Relaxed structures: Fm-3m Al(100) on P-3m1 SrZn2P2(10-11)

8 cells of Al(100) on 2 of SrZn2P2(10-11), with [001] along [1-210]; the film is strained by +2.3% and −0.6% in the plane and −0.8% along its normal. The learned potential PET-MAD placed the film on the substrate, for up to three pairs of terminations. DFT then relaxed up to 6 Å on each side of the interface, with the rest of the substrate held and the rest of the film rigid, and the same atoms of each slab alone.

The interface (Al48P28Sr14Zn28), relaxed in r2SCAN+rVV10:
118
Lattice="4.0681 0 0 0 15.8147 0 0 0 46.08" pbc="T T F"
Zn 4.067 2.962 6.853
Zn 2.033 10.869 6.853
P 2.033 4.123 7.034
P 4.067 12.03 7.034
Sr 4.064 6.363 7.183
Sr 2.03 14.27 7.183
P 4.064 0.695 7.396
P 2.03 8.602 7.396
Zn 2.031 1.736 8.28
Zn 4.065 9.643 8.28
Zn 2.035 4.534 9.465
Zn 0.001 12.442 9.465
P 4.067 5.69 10.186
P 2.033 13.597 10.186
Sr 4.065 0.041 10.406
Sr 2.031 7.949 10.406
P 2.031 2.311 10.615
P 4.066 10.218 10.615
Zn 0 3.449 11.324
Zn 2.034 11.357 11.324
Zn 0 6.146 12.606
Zn 2.034 14.053 12.606
P 2.034 7.266 13.36
P 0 15.174 13.36
Sr 2.034 1.629 13.542
Sr 0 9.536 13.542
P 0 3.899 13.724
P 2.034 11.806 13.724
Zn 2.034 5.019 14.478
Zn 0 12.927 14.478
Zn 2.034 7.715 15.76
Zn 0 15.623 15.76
P 2.034 0.928 16.514
P 0 8.836 16.514
Sr 0 3.198 16.696
Sr 2.034 11.106 16.696
P 2.034 5.468 16.878
P 0 13.376 16.878
Zn 0 6.589 17.632
Zn 2.034 14.496 17.632
Zn 2.034 1.378 18.914
Zn 0 9.285 18.914
P 0 2.498 19.668
P 2.034 10.405 19.668
Sr 2.034 4.768 19.85
Sr 0 12.675 19.85
P 0 7.038 20.032
P 2.034 14.945 20.032
Zn 0 0.251 20.786
Zn 2.034 8.158 20.786
Zn 0.002 2.95 22.049
Zn 2.036 10.847 22.075
P 2.036 4.046 22.8
P 0.002 12.009 22.792
Sr 0.002 6.364 22.991
Sr 2.036 14.243 23.003
P 0.003 0.691 23.186
P 2.036 8.614 23.193
Zn 2.037 1.823 23.875
Zn 0.002 9.733 23.891
Zn 2.037 4.679 25.13
Zn 0.004 12.428 25.181
P 0.003 5.705 25.926
P 2.039 13.577 26.014
Sr 0.004 0.064 26.154
P 0.002 10.243 26.245
P 2.038 2.314 26.313
Sr 2.038 7.953 26.325
Zn 0.004 3.533 26.861
Zn 2.036 11.276 27.072
Al 2.045 13.796 28.486
Al 2.047 1.821 28.817
Al 0.014 11.919 29.231
Al 2.048 5.908 29.318
Al 0.014 7.859 29.307
Al 0.014 3.891 29.397
Al 2.048 9.86 29.354
Al 0.012 15.638 29.353
Al 0.014 1.903 31.237
Al 2.048 15.748 31.245
Al 2.049 3.859 31.291
Al 0.015 5.879 31.337
Al 0.015 9.852 31.295
Al 2.048 11.866 31.271
Al 0.014 13.767 31.293
Al 2.048 7.847 31.364
Al 2.049 1.908 33.28
Al 0.015 3.891 33.342
Al 2.049 5.849 33.34
Al 2.049 9.85 33.326
Al 0.015 11.8 33.336
Al 2.049 13.797 33.297
Al 0.015 15.758 33.333
Al 0.015 7.86 33.354
Al 0.015 1.919 35.354
Al 2.049 3.896 35.354
Al 0.015 5.872 35.354
Al 2.049 7.849 35.354
Al 0.015 9.826 35.354
Al 2.049 11.803 35.354
Al 0.015 13.78 35.354
Al 2.049 15.757 35.354
Al 2.049 1.918 37.353
Al 0.015 3.895 37.353
Al 2.049 5.872 37.353
Al 0.015 7.849 37.353
Al 2.049 9.825 37.353
Al 0.015 11.802 37.353
Al 2.049 13.779 37.353
Al 0.015 15.756 37.353
Al 0.017 1.917 39.371
Al 2.05 3.893 39.371
Al 0.017 5.87 39.371
Al 2.05 7.847 39.371
Al 0.017 9.824 39.371
Al 2.05 11.801 39.371
Al 0.017 13.778 39.371
Al 2.05 15.755 39.371

The strained slab of Fm-3m Al(100) alone (Al48), relaxed in r2SCAN+rVV10:
48
Lattice="4.0681 0 0 0 15.8147 0 0 0 24" pbc="T T F"
Al 2.054 1.926 6.945
Al 0.02 3.902 6.945
Al 2.054 5.879 6.945
Al 0.02 7.856 6.945
Al 2.054 9.833 6.945
Al 0.02 11.81 6.945
Al 2.054 13.787 6.945
Al 0.02 15.764 6.945
Al 0.02 1.926 8.98
Al 2.054 3.903 8.98
Al 0.02 5.88 8.98
Al 2.054 7.856 8.98
Al 0.02 9.833 8.98
Al 2.054 11.81 8.98
Al 0.02 13.787 8.98
Al 2.054 15.764 8.98
Al 2.053 1.926 11.003
Al 0.019 3.903 11.003
Al 2.053 5.88 11.003
Al 0.019 7.857 11.003
Al 2.053 9.834 11.003
Al 0.019 11.81 11.003
Al 2.053 13.787 11.003
Al 0.019 15.764 11.003
Al 0.019 1.926 13.004
Al 2.053 3.903 13.004
Al 0.019 5.88 13.004
Al 2.053 7.857 13.004
Al 0.019 9.834 13.004
Al 2.053 11.81 13.004
Al 0.019 13.787 13.004
Al 2.053 15.764 13.004
Al 2.053 1.926 15.003
Al 0.019 3.902 15.003
Al 2.053 5.879 15.003
Al 0.019 7.856 15.003
Al 2.053 9.833 15.003
Al 0.019 11.81 15.003
Al 2.053 13.787 15.003
Al 0.019 15.764 15.003
Al 0.02 1.924 17.021
Al 2.054 3.901 17.021
Al 0.02 5.878 17.021
Al 2.054 7.855 17.021
Al 0.02 9.831 17.021
Al 2.054 11.808 17.021
Al 0.02 13.785 17.021
Al 2.054 15.762 17.021
